Relaxed structures from a DFT study of an O vacancy near the interface of Hf0.5Zr0.5O2/SiO2 on Si(001)

They can include metastable forms and reference structures, such as a clean host or a free molecule. Learned potentials proposed many of the starting structures, and made any amorphous part.

A periodic cell (H4Hf17O129Si122Zr16), relaxed in r2SCAN:
288
Lattice="10.8885 0 0 0 10.8885 0 1.0861 -0.355 38.0228" pbc="T T T"
O 2.855 2.72 0.136
O 8.32 8.102 0.196
Si 4.032 3.848 0.285
Si 9.463 9.26 0.261
Si 1.593 1.722 0.409
Si 2.01 7.04 0.371
Si 4.111 9.378 0.417
Si 7.207 6.957 0.498
Si 7.514 1.79 0.559
Si 9.188 3.568 0.597
Si 0.247 8.139 1.538
Si 2.83 0.042 1.61
Si 5.678 2.772 1.647
Si 8.486 0.012 1.711
Si 3.03 5.455 1.72
Si 5.638 8.183 1.744
Si 8.318 5.373 1.796
Si 0.105 2.753 1.85
Si 4.276 1.369 2.973
Si 9.792 6.785 2.997
Si 1.535 9.521 2.998
Si 7.039 9.563 3.047
Si 1.564 4.147 3.071
Si 4.346 6.793 3.131
Si 9.786 1.286 3.195
Si 6.933 4.092 3.156
Si 5.633 0.018 4.385
Si 2.935 2.728 4.377
Si 8.352 2.698 4.444
Si 0.22 5.481 4.443
Si 2.917 8.18 4.39
Si 8.411 8.157 4.37
Si 5.653 5.454 4.535
Si 0.262 10.827 4.494
Si 1.613 1.361 5.792
Si 6.983 1.355 5.788
Si 4.259 4.068 5.806
Si 9.738 4.083 5.781
Si 1.573 6.835 5.789
Si 7.065 6.826 5.807
Si 4.29 9.534 5.769
Si 9.741 9.487 5.8
Si 8.368 -0.011 7.117
Si 0.221 2.719 7.136
Si 2.921 5.461 7.138
Si 5.67 8.181 7.141
Si 2.956 0.008 7.171
Si 5.636 2.715 7.154
Si 8.399 5.442 7.174
Si 0.21 8.149 7.175
Si 9.726 1.349 8.482
Si 1.575 4.103 8.495
Si 7.003 4.072 8.507
Si 4.301 6.801 8.499
Si 1.576 9.519 8.514
Si 7.034 9.54 8.508
Si 4.314 1.365 8.551
Si 9.751 6.799 8.556
Si 11.063 -0.029 9.847
Si 5.699 0.001 9.89
Si 8.356 2.694 9.856
Si 2.945 2.771 9.865
Si 5.652 5.437 9.871
Si 11.123 5.431 9.893
Si 2.96 8.17 9.871
Si 8.374 8.183 9.891
Si 1.551 1.367 11.119
Si 9.711 4.063 11.19
Si 1.603 6.811 11.24
Si 6.989 6.82 11.224
Si 4.356 9.514 11.233
Si 7.04 1.339 11.295
Si 4.316 4.099 11.287
Si 9.716 9.536 11.295
Si 2.973 0.074 12.438
Si 11.033 2.631 12.49
Si 8.385 5.476 12.526
Si 5.686 2.713 12.648
Si 2.975 5.506 12.643
Si 11.128 8.17 12.599
Si 8.338 -0.041 12.734
Si 5.675 8.145 12.677
Si 1.524 4.028 13.727
Si 1.678 9.594 13.793
Si 7.068 4.132 13.93
Si 9.746 6.805 13.937
Si 4.295 1.313 13.955
Si 9.752 1.318 14.037
Si 4.267 6.874 14.137
Si 7.005 9.467 14.172
Si 2.634 2.522 15.084
Si 10.941 5.174 15.093
Si 0.57 0.178 15.218
Si 8.673 3.019 15.246
Si 5.939 5.682 15.301
Si 3.298 8.768 15.275
Si 5.11 10.399 15.266
Si 8.253 7.836 15.465
O 1.589 1.387 15.627
O 9.841 4.091 15.721
O 7.08 6.748 15.788
H 0.859 5.808 16.159
O 3.059 3.344 16.416
O 7.913 2.452 16.583
O 11.236 10.27 16.637
H 5.392 -0.056 16.666
O 5.398 5.042 16.69
O 2.53 8.683 16.754
O 8.946 8.11 16.937
Si 1.316 9.378 17.608
Si 2.671 3.365 17.986
O 10.073 5.932 17.965
Si 7.677 2.988 18.111
O 1.141 3.999 18.132
Si 5.592 4.386 18.155
Si 9.81 7.516 18.189
O 11.249 8.249 18.257
O 9.196 3.548 18.54
O 2.675 1.867 18.571
O 4.032 4.041 18.629
Si 10.536 4.52 18.644
O 1.974 10.253 18.799
O 7.251 1.748 19.062
O 6.091 5.484 19.255
Si 2.075 0.781 19.591
O 9.005 7.756 19.606
O 0.576 1.312 19.944
O 6.605 10.23 20.009
O 10.767 4.819 20.209
Si 7.456 0.717 20.29
O 9.064 0.437 20.368
Si 6.4 5.278 20.829
O 2.942 0.658 20.945
Si 10.342 1.117 21.064
O 7.847 4.677 21.202
Si 9.228 8.082 21.186
Hf 5.993 8.928 21.336
O 6.342 6.786 21.445
O 5.295 4.253 21.466
O 10.415 9.058 21.467
O 7.063 1.316 21.726
O 3.269 5.845 21.669
Zr 9.779 4.564 21.838
O 10.026 2.506 21.914
O 4.139 8.339 21.92
O 7.881 8.672 22.004
O 9.394 6.713 22.099
O 2.874 3.224 22.215
Si 3.902 4.458 22.224
O 1.55 7.767 22.155
O 10.914 0.341 22.375
Si 3.019 7.265 22.386
O 5.361 10.395 22.616
Hf 3.192 1.135 22.857
Zr 0.67 9.302 23.11
O 11.339 4.879 23.181
Zr 7.607 6.723 23.307
O 2.553 10.057 23.341
Hf 6.546 0.945 23.614
O 1.577 1.875 23.744
O 4.909 2.067 23.669
O 6.475 5.124 23.812
O 3.836 4.716 23.872
Hf 10.419 1.615 23.981
O 8.395 2.042 24.05
O 8.878 4.932 23.951
O 5.882 7.7 24.038
O 3.33 7.282 24.065
Hf 1.879 3.877 24.213
Zr 4.422 9.277 24.155
O 11.469 7.885 24.682
O 10.623 -0.192 24.79
Zr 10.432 6.074 24.782
O 8.711 7.494 24.828
O 6.257 10.194 24.918
Zr 7.517 3.694 25.018
Hf 5.045 6.023 24.992
O 3.736 0.415 25.149
O 10.999 3.145 25.296
O 1.398 5.529 25.518
O 6.575 1.724 25.641
O 2.712 3.066 25.941
O 5.608 4.124 25.888
Zr 4.587 2.299 26.006
Hf 2.14 7.374 26.023
O 3.709 8.797 26.07
O 6.696 6.316 26.355
O 3.768 6.09 26.546
O 8.63 9.751 26.588
O 9.787 6.038 26.666
Zr 6.806 -0.251 26.811
Hf 8.292 7.602 26.84
Hf 10.517 10.487 26.825
O 1.464 0.828 26.926
O 7.999 3.772 26.939
O 1.24 9.148 26.917
Zr 3.017 10.49 26.958
O 9.939 1.518 27.094
Hf 0.92 2.762 27.186
O 4.778 0.735 27.454
O 6.507 8.786 27.639
Zr 6.466 4.898 27.878
O 1.861 6.914 28.087
O 4.972 3.354 28.168
O 9.915 7.931 28.156
O 7.346 1.092 28.261
O 10.394 3.954 28.263
Hf 8.871 2.536 28.445
O 2.271 3.767 28.38
Zr 3.267 5.533 28.52
O 7.984 6.156 28.588
Hf 9.919 5.879 28.84
O 5.178 6.322 28.908
O 2.758 9.7 28.948
O 10.591 10.368 28.926
Zr 11.672 8.541 29.057
Zr 5.653 1.775 29.289
O 0.902 1.89 29.428
O 7.254 3.462 29.459
Hf 5.761 8.271 29.458
O 5.432 10.434 29.775
O 3.731 1.477 29.947
O 11.077 6.929 30.205
O 9.246 1.914 30.344
Hf 2.36 2.945 30.276
O 2.961 5.062 30.436
O 7.354 8.145 30.469
Hf 3.602 10.339 30.588
Zr 10.87 0.514 30.663
O 9.516 4.699 30.804
O 4.387 8.426 30.949
O 11.761 9.375 30.978
O 5.804 2.544 31.318
Zr 7.89 3.267 31.475
O 1.968 0.866 31.678
O 1.028 3.707 31.685
Si 10.554 4.515 32.02
Si 7.693 8.407 32.026
O 3.454 3.34 32.182
O 7.069 4.977 32.157
Hf 11.149 7.866 32.227
O 2.379 7.213 32.332
O 9.158 7.859 32.293
O 9.862 0.141 32.381
O 7.455 9.967 32.353
Zr 2.494 5.176 32.542
Si 4.813 2.6 32.611
O 7.758 1.716 32.702
O 11.202 5.816 32.713
O 3.214 9.836 32.757
O 6.488 7.62 32.877
Si 8.377 0.26 32.999
O 4.28 1.106 32.993
O 4.724 5.953 33.043
Hf 4.048 7.95 33.03
Si 2.76 0.477 33.067
O 9.754 3.591 33.129
Si 6.369 5.962 33.196
O 5.428 3.331 33.934
O 11.19 8.72 34.017
O 1.934 0.771 34.39
O 2.425 5.213 34.505
O 8.212 0.065 34.618
O 7.181 5.839 34.604
Si 9.977 3.434 34.79
O 3.401 7.631 34.891
O 11.502 2.875 35.134
O 8.782 2.503 35.316
O 9.254 7.464 35.33
O 3.475 2.552 35.411
O 9.634 4.907 35.353
Si 10.748 8.142 35.448
Si 1.951 1.951 35.516
Si 5.101 2.813 35.462
Si 2.436 6.469 35.528
Si 7.795 1.248 35.639
O 6.186 1.587 35.615
Si 8.487 6.055 35.56
O 11.816 6.986 35.824
O 5.429 3.822 36.703
O 10.801 9.229 36.686
O 1.862 1.267 36.984
O 2.876 5.896 36.985
O 8.16 0.787 37.134
O 7.875 5.983 37.064
H 5.849 9.595 37.231
H 10.76 3.634 37.29
O 4.116 7.887 37.959

A periodic cell (H4Hf17O129Si122Zr16, charge +2), relaxed in r2SCAN:
288
Lattice="10.8885 0 0 0 10.8885 0 1.0861 -0.355 38.0228" pbc="T T T"
O 2.805 2.778 0.201
O 8.275 8.159 0.241
Si 9.44 9.289 0.221
Si 4.003 3.88 0.258
Si 1.985 7.064 0.336
Si 1.555 1.755 0.399
Si 4.072 9.428 0.406
Si 7.492 1.823 0.531
Si 7.181 6.984 0.467
Si 9.159 3.618 0.581
Si 0.216 8.169 1.548
Si 2.796 0.088 1.633
Si 8.458 0.053 1.716
Si 5.649 2.805 1.656
Si 3 5.494 1.732
Si 5.602 8.222 1.736
Si 8.285 5.41 1.811
Si 0.06 2.796 1.858
Si 4.232 1.423 2.98
Si 9.746 6.836 2.998
Si 1.484 9.572 3.001
Si 6.995 9.611 3.035
Si 1.518 4.197 3.065
Si 4.298 6.853 3.13
Si 9.733 1.342 3.204
Si 6.883 4.144 3.16
Si 5.59 0.073 4.403
Si 2.886 2.784 4.404
Si 2.865 8.24 4.416
Si 8.36 8.211 4.392
Si 0.209 -0.008 4.516
Si 8.298 2.758 4.477
Si 0.169 5.532 4.464
Si 5.598 5.51 4.553
Si 1.549 1.426 5.81
Si 6.919 1.419 5.811
Si 4.198 4.137 5.826
Si 9.677 4.154 5.803
Si 1.511 6.9 5.806
Si 7.001 6.889 5.822
Si 4.232 9.606 5.784
Si 9.68 9.553 5.818
Si 2.893 0.079 7.208
Si 8.305 0.057 7.155
Si 5.569 2.787 7.195
Si 11.045 2.788 7.174
Si 2.851 5.526 7.176
Si 8.333 5.515 7.214
Si 11.035 8.22 7.212
Si 5.606 8.251 7.175
Si 9.65 1.429 8.514
Si 6.935 4.147 8.543
Si 1.491 4.183 8.534
Si 4.228 6.878 8.521
Si 1.501 9.603 8.548
Si 6.957 9.621 8.54
Si 4.228 1.452 8.588
Si 9.674 6.886 8.593
Si 5.627 0.097 9.935
Si 10.984 0.063 9.902
Si 8.286 2.772 9.919
Si 2.847 2.852 9.929
Si 5.574 5.517 9.913
Si 2.884 8.246 9.91
Si 8.299 8.277 9.948
Si 11.03 5.51 9.95
Si 1.429 1.475 11.195
Si 4.274 9.609 11.248
Si 9.618 4.15 11.264
Si 4.228 4.189 11.325
Si 1.511 6.9 11.274
Si 6.906 6.909 11.256
Si 6.963 1.43 11.357
Si 9.623 9.654 11.352
Si 2.879 0.163 12.474
Si 10.914 2.733 12.635
Si 8.266 5.556 12.612
Si 11.032 8.266 12.64
Si 5.596 2.812 12.708
Si 2.878 5.592 12.687
Si 5.606 8.261 12.7
Si 8.262 0.081 12.844
Si 1.454 4.128 13.824
Si 1.557 9.713 13.816
Si 4.213 1.386 13.977
Si 6.904 4.257 14.033
Si 9.654 6.895 13.966
Si 4.17 7.014 14.105
Si 9.581 1.482 14.231
Si 6.926 9.547 14.229
Si 2.588 2.596 15.165
Si 10.878 5.315 15.173
Si 0.464 0.291 15.293
Si 3.199 8.876 15.275
Si 5.028 10.492 15.311
Si 5.756 5.839 15.4
Si 8.479 3.272 15.488
Si 8.178 7.894 15.54
O 1.52 1.471 15.675
O 9.743 4.274 15.781
O 6.977 6.832 15.852
H 0.801 6.008 16.196
O 3.098 3.354 16.49
H 5.3 0.045 16.707
O 2.446 8.714 16.734
O 11.166 10.326 16.665
O 5.035 5.334 16.758
O 7.651 3.086 16.881
O 8.934 8.141 16.97
Si 1.291 9.467 17.631
O 0.953 3.931 17.928
Si 2.526 3.507 18.006
O 10.06 5.971 18.001
Si 4.494 5.857 18.244
Si 9.819 7.56 18.227
O 11.242 8.334 18.296
Si 7.767 3.221 18.513
O 2.793 2.107 18.743
Si 10.579 4.592 18.713
O 3.395 4.714 18.658
O 2.059 10.417 18.676
O 9.337 3.533 18.796
O 7.289 1.81 19.118
O 6.842 4.439 19.135
Si 2.181 0.875 19.606
O 9.022 7.759 19.627
O 0.662 1.342 19.933
O 6.737 10.173 19.953
O 11.002 4.92 20.218
O 9.159 0.444 20.312
Si 7.537 0.681 20.275
Si 6.623 4.967 20.698
O 3.043 0.592 20.923
O 6.441 6.568 20.993
Si 10.435 1.089 21.051
Si 9.294 8.007 21.214
Hf 6.079 8.74 21.157
O 5.356 4.135 21.31
O 7.983 4.61 21.487
O 10.427 9.035 21.506
O 3.329 5.73 21.616
O 7.158 1.246 21.718
O 10.132 2.468 21.916
Zr 10.002 4.514 21.852
O 4.249 8.196 21.853
O 7.888 8.466 21.98
Si 3.995 4.349 22.147
O 9.548 6.634 22.081
O 1.643 7.722 22.067
O 2.956 3.126 22.165
O 11.04 0.3 22.338
Si 3.09 7.156 22.321
O 5.564 10.184 22.532
Hf 3.268 1.067 22.858
Zr 0.783 9.234 23.084
O 11.492 4.849 23.172
Zr 7.695 6.497 23.187
O 2.688 9.964 23.299
Hf 6.633 0.792 23.575
O 5.015 1.927 23.579
O 1.672 1.823 23.75
O 3.957 4.597 23.804
O 6.569 4.95 23.792
O 9.019 4.78 23.943
O 5.965 7.494 23.895
Hf 10.518 1.534 23.981
O 8.488 1.877 24.041
O 3.397 7.163 23.998
Zr 4.555 9.111 24.037
Hf 1.998 3.809 24.22
O 11.548 7.802 24.628
Zr 10.503 5.989 24.777
O 8.731 7.316 24.755
O 10.743 10.607 24.759
O 6.274 10.054 24.906
Zr 7.614 3.546 24.983
Hf 5.133 5.895 24.954
O 3.767 0.422 25.139
O 11.082 3.083 25.276
O 1.474 5.454 25.52
O 6.638 1.599 25.603
O 2.799 3.017 25.945
O 5.697 4.019 25.867
Zr 4.663 2.204 26.021
Hf 2.225 7.303 25.978
O 3.779 8.726 25.969
O 6.736 6.241 26.335
O 3.847 6.009 26.508
O 8.695 9.654 26.514
O 9.851 5.964 26.652
Hf 8.345 7.506 26.784
Hf 10.577 10.407 26.795
Zr 6.872 10.543 26.783
O 1.524 0.759 26.919
O 8.064 3.678 26.913
O 1.305 9.072 26.871
Zr 3.081 10.411 26.881
O 9.995 1.443 27.05
Hf 0.987 2.692 27.168
O 4.849 0.623 27.442
O 6.58 8.704 27.63
Zr 6.524 4.807 27.839
O 5.043 3.234 28.128
O 1.936 6.856 28.055
O 9.976 7.862 28.12
O 7.41 0.996 28.243
O 10.448 3.879 28.25
Hf 8.931 2.451 28.416
O 2.334 3.696 28.373
Zr 3.323 5.471 28.489
O 8.039 6.077 28.552
Hf 9.971 5.812 28.813
O 5.235 6.238 28.89
O 2.82 9.621 28.898
O 10.647 10.302 28.897
Zr 0.845 8.476 29.015
Zr 5.713 1.67 29.274
O 0.95 1.825 29.42
O 7.309 3.378 29.435
Hf 5.813 8.192 29.435
O 5.476 10.357 29.772
O 3.782 1.408 29.941
O 11.127 6.877 30.186
O 9.293 1.844 30.331
Hf 2.41 2.881 30.263
O 3 5.016 30.419
O 7.404 8.09 30.457
Hf 3.628 10.267 30.547
Zr 10.916 0.45 30.638
O 9.56 4.641 30.789
O 4.428 8.355 30.932
O 0.949 9.321 30.945
O 5.856 2.476 31.311
Zr 7.937 3.209 31.44
O 2.013 0.822 31.672
O 1.076 3.658 31.675
Si 10.603 4.469 32
Si 7.741 8.36 32.01
O 7.114 4.916 32.15
O 3.503 3.296 32.166
Hf 11.195 7.817 32.18
O 2.419 7.171 32.325
O 9.205 7.811 32.287
O 9.914 0.078 32.375
O 7.501 9.916 32.358
Zr 2.54 5.134 32.507
Si 4.859 2.554 32.593
O 7.819 1.676 32.706
O 11.246 5.772 32.694
O 3.272 9.797 32.747
O 6.532 7.569 32.86
Si 8.429 0.213 32.986
O 4.321 1.081 33.033
O 4.762 5.906 33.03
Hf 4.099 7.91 32.994
Si 2.809 0.435 33.054
O 9.801 3.558 33.125
Si 6.406 5.912 33.169
O 5.457 3.307 33.923
O 11.234 8.679 33.99
O 1.976 0.736 34.383
O 2.45 5.182 34.495
O 8.253 0.038 34.62
O 7.211 5.799 34.594
Si 10.007 3.413 34.77
O 3.447 7.605 34.881
O 11.525 2.85 35.147
O 8.816 2.488 35.329
O 9.287 7.44 35.339
O 3.5 2.521 35.441
Si 5.121 2.79 35.435
O 9.665 4.88 35.36
Si 10.784 8.116 35.412
Si 1.972 1.925 35.489
Si 8.516 6.029 35.531
Si 2.469 6.451 35.488
Si 7.822 1.233 35.609
O 6.213 1.577 35.625
O 11.858 6.984 35.844
O 5.428 3.806 36.697
O 10.802 9.218 36.664
O 1.857 1.262 36.983
O 2.902 5.895 36.977
O 8.159 0.788 37.134
O 7.896 5.981 37.051
H 5.8 9.656 37.224
H 10.76 3.711 37.295
O 4.066 7.942 37.983

A periodic cell (H4Hf17O129Si122Zr16, charge +2), relaxed in r2SCAN:
288
Lattice="10.8885 0 0 0 10.8885 0 1.0861 -0.355 38.0228" pbc="T T T"
O 2.851 2.74 0.191
O 8.326 8.118 0.247
Si 9.467 9.272 0.236
Si 4.033 3.861 0.261
Si 2.016 7.044 0.342
Si 1.587 1.734 0.393
Si 4.121 9.393 0.398
Si 7.519 1.802 0.533
Si 7.21 6.964 0.477
Si 9.199 3.584 0.577
Si 0.255 8.147 1.544
Si 2.838 0.054 1.611
Si 8.488 0.027 1.714
Si 5.685 2.783 1.653
Si 3.032 5.465 1.728
Si 5.642 8.195 1.744
Si 8.326 5.377 1.797
Si 0.1 2.765 1.857
Si 4.281 1.379 2.962
Si 9.798 6.792 2.983
Si 1.54 9.533 2.988
Si 7.045 9.571 3.035
Si 1.568 4.153 3.059
Si 4.348 6.807 3.122
Si 9.784 1.297 3.192
Si 6.936 4.103 3.151
Si 5.639 0.028 4.389
Si 2.938 2.734 4.386
Si 0.219 5.485 4.449
Si 2.918 8.193 4.399
Si 8.415 8.162 4.376
Si 8.353 2.71 4.458
Si 5.652 5.463 4.539
Si 0.263 10.833 4.498
Si 1.613 1.366 5.789
Si 6.985 1.36 5.788
Si 4.263 4.075 5.804
Si 9.741 4.091 5.782
Si 1.576 6.839 5.784
Si 7.066 6.83 5.802
Si 4.295 9.545 5.764
Si 9.746 9.492 5.797
Si 8.37 -0.008 7.129
Si 0.222 2.723 7.149
Si 2.922 5.464 7.149
Si 2.957 0.013 7.181
Si 5.638 2.72 7.166
Si 8.398 5.447 7.185
Si 0.212 8.153 7.184
Si 5.671 8.186 7.151
Si 9.726 1.352 8.485
Si 1.577 4.105 8.498
Si 7.005 4.075 8.51
Si 4.304 6.805 8.5
Si 1.579 9.521 8.515
Si 7.034 9.54 8.51
Si 4.314 1.367 8.552
Si 9.751 6.804 8.556
Si 5.697 0 9.904
Si 11.062 -0.028 9.862
Si 8.354 2.693 9.875
Si 2.944 2.771 9.88
Si 5.652 5.438 9.888
Si 11.123 5.434 9.904
Si 2.96 8.171 9.887
Si 8.373 8.183 9.907
Si 1.552 1.365 11.124
Si 9.713 4.065 11.192
Si 1.602 6.811 11.244
Si 6.989 6.821 11.232
Si 4.361 9.507 11.239
Si 7.038 1.334 11.303
Si 4.315 4.097 11.293
Si 9.712 9.537 11.301
Si 2.973 0.072 12.459
Si 11.032 2.628 12.511
Si 8.386 5.473 12.552
Si 11.123 8.165 12.614
Si 5.681 2.708 12.665
Si 2.971 5.503 12.658
Si 5.676 8.141 12.701
Si 8.332 -0.047 12.754
Si 1.516 4.033 13.733
Si 1.679 9.582 13.792
Si 7.064 4.123 13.932
Si 4.294 1.308 13.972
Si 9.748 1.313 14.039
Si 9.747 6.803 13.951
Si 4.264 6.866 14.143
Si 7 9.463 14.19
Si 2.623 2.527 15.107
Si 10.944 5.174 15.127
Si 0.565 0.163 15.237
Si 8.663 3.012 15.273
Si 5.932 5.66 15.334
Si 3.289 8.756 15.295
Si 5.108 10.399 15.295
Si 8.252 7.827 15.499
O 1.578 1.38 15.61
O 9.835 4.084 15.704
O 7.074 6.737 15.771
H 0.868 5.804 16.187
O 3.037 3.36 16.419
O 7.883 2.449 16.581
O 11.232 10.237 16.628
H 5.401 -0.056 16.69
O 5.403 5.009 16.705
O 2.508 8.644 16.746
O 8.937 8.094 16.955
Si 1.303 9.345 17.623
Si 2.651 3.355 18.004
O 10.055 5.905 17.953
Si 7.666 2.96 18.138
O 1.125 3.99 18.132
Si 5.584 4.359 18.19
Si 9.796 7.484 18.219
O 11.236 8.217 18.255
O 2.655 1.838 18.529
O 9.191 3.52 18.52
O 4.017 4.02 18.635
Si 10.519 4.503 18.669
O 1.981 10.229 18.777
O 7.25 1.692 19.04
O 6.08 5.466 19.27
Si 2.074 0.759 19.577
O 8.987 7.724 19.617
O 0.575 1.279 19.926
O 6.614 10.176 19.987
O 10.747 4.811 20.22
O 9.075 0.396 20.339
Si 7.464 0.66 20.275
Si 6.409 5.238 20.847
O 2.961 0.63 20.907
Si 10.344 1.08 21.055
O 7.851 4.606 21.166
Si 9.216 8.047 21.206
Hf 5.995 8.883 21.333
O 5.304 4.209 21.472
O 6.365 6.741 21.466
O 10.419 9.008 21.46
O 7.078 1.273 21.703
O 3.279 5.799 21.688
O 10.032 2.472 21.893
Zr 9.761 4.524 21.864
O 4.146 8.289 21.914
O 7.88 8.653 22.018
O 9.368 6.672 22.102
O 2.878 3.183 22.2
Si 3.91 4.41 22.235
O 1.552 7.714 22.162
O 10.919 0.303 22.36
Si 3.024 7.223 22.397
O 5.387 10.345 22.608
Hf 3.174 1.087 22.829
Zr 0.673 9.258 23.109
O 11.336 4.857 23.175
Zr 7.603 6.698 23.348
O 2.553 10.014 23.294
Hf 6.585 0.901 23.595
O 4.913 2.009 23.634
O 1.581 1.845 23.733
O 6.479 5.076 23.84
O 3.85 4.645 23.889
Hf 10.427 1.575 23.977
O 8.413 2.017 24.033
O 8.881 4.914 23.958
O 3.343 7.241 24.072
O 5.884 7.666 24.059
Hf 1.862 3.856 24.209
Zr 4.425 9.242 24.153
O 11.483 7.865 24.694
O 10.631 -0.226 24.786
Zr 10.443 6.059 24.787
O 8.729 7.496 24.831
O 6.246 10.184 24.924
Hf 5.047 5.98 25.013
O 3.712 0.368 25.089
Zr 7.526 3.663 25.054
O 10.996 3.116 25.286
O 1.404 5.504 25.514
O 6.592 1.712 25.598
Zr 4.555 2.254 25.806
O 2.703 3.041 25.941
O 5.598 4.074 25.95
Hf 2.153 7.35 26.048
O 3.713 8.794 26.072
O 6.71 6.306 26.355
O 3.778 6.078 26.554
O 8.626 9.769 26.581
O 9.786 6.02 26.664
Zr 6.82 -0.236 26.811
Hf 8.301 7.61 26.838
Hf 10.527 10.467 26.827
O 1.457 0.815 26.913
O 1.262 9.143 26.917
O 7.999 3.771 26.964
Zr 3.02 10.499 26.952
O 9.931 1.498 27.098
Hf 0.915 2.752 27.186
O 4.719 0.88 27.399
O 6.521 8.801 27.623
Zr 6.49 4.943 27.928
O 1.882 6.889 28.094
O 9.951 7.938 28.115
O 7.291 1.143 28.247
O 10.388 3.942 28.265
Hf 8.874 2.526 28.45
O 4.901 3.631 28.439
O 2.237 3.771 28.383
Zr 3.338 5.489 28.533
O 8.014 6.189 28.606
Hf 9.945 5.879 28.821
O 5.2 6.401 28.916
O 2.767 9.713 28.937
O 10.604 10.355 28.926
Zr 11.705 8.531 29.042
Zr 5.609 1.884 29.257
O 0.898 1.881 29.431
O 7.281 3.479 29.469
Hf 5.775 8.328 29.453
O 5.405 10.461 29.71
O 3.727 1.501 29.959
O 11.066 6.943 30.207
Hf 2.347 2.96 30.267
O 9.239 1.892 30.352
O 2.912 5.098 30.443
O 7.377 8.197 30.459
Hf 3.603 10.359 30.577
Zr 10.876 0.502 30.657
O 9.531 4.687 30.811
O 4.411 8.467 30.97
O 0.907 9.375 30.971
O 5.833 2.518 31.325
Zr 7.908 3.258 31.473
O 1.969 0.874 31.684
O 1.039 3.699 31.714
Si 10.568 4.519 32.026
Si 7.702 8.428 32.021
O 3.483 3.368 32.157
O 7.077 4.968 32.163
Hf 11.154 7.872 32.199
O 2.388 7.227 32.338
O 9.164 7.878 32.308
O 9.875 0.124 32.388
O 7.449 9.981 32.378
Zr 2.505 5.19 32.527
Si 4.822 2.607 32.595
O 7.788 1.732 32.748
O 11.212 5.826 32.713
O 3.222 9.85 32.776
O 6.499 7.624 32.862
Si 8.393 0.263 33.004
O 4.273 1.133 33.02
O 4.729 5.964 33.045
Hf 4.059 7.968 33.015
Si 2.76 0.486 33.068
O 9.767 3.603 33.149
Si 6.375 5.97 33.178
O 5.431 3.341 33.929
O 11.214 8.717 34.013
O 1.934 0.786 34.397
O 2.421 5.213 34.51
O 8.24 0.065 34.634
O 7.186 5.853 34.601
Si 9.985 3.447 34.793
O 3.416 7.641 34.904
O 11.506 2.893 35.167
O 8.803 2.515 35.359
O 3.484 2.557 35.448
Si 5.108 2.816 35.441
O 9.641 4.915 35.378
O 9.267 7.475 35.355
Si 10.767 8.142 35.43
Si 1.954 1.967 35.506
Si 8.492 6.065 35.54
Si 2.446 6.478 35.506
Si 7.807 1.257 35.624
O 6.197 1.6 35.628
O 11.835 7.005 35.863
O 5.432 3.825 36.702
O 10.801 9.24 36.682
O 1.86 1.281 36.99
O 2.889 5.894 36.98
O 8.146 0.787 37.139
O 7.877 5.997 37.059
H 5.857 9.609 37.214
H 10.801 3.678 37.294
O 4.121 7.9 37.98
